Relaxed surfaces of Pt3S4Tl2 (Fddd)

Miller indices refer to the conventional cell with roughly a = 6.3 Å, b = 11.0 Å, c = 24.0 Å. A slab's termination, or an adsorbate's site, needn't be the most stable one. Unless it was free, the lattice is the bulk crystal's, which may come from another functional.

A (001) slab (6 Pt, 8 S and 4 Tl atoms), relaxed in r2SCAN:
18
Lattice="6.3277 0 0 -3.0987 5.517 0 0 0 23.7692" pbc="T T F"
Tl 0 0 7.308
S 3.178 1.823 7.391
S 0.051 3.694 7.391
Pt 3.164 0 8.881
Pt -1.549 2.759 8.85
Pt 1.614 2.759 8.881
S 3.223 1.848 10.366
S 0.006 3.669 10.366
Tl 0 0 10.699
Tl -1.549 2.759 13.07
S 1.556 0.911 13.403
S 1.673 4.606 13.403
Pt 0 0 14.919
Pt 3.164 0 14.888
Pt 1.614 2.759 14.888
S 1.601 0.936 16.378
S 1.628 4.581 16.378
Tl -1.549 2.759 16.462
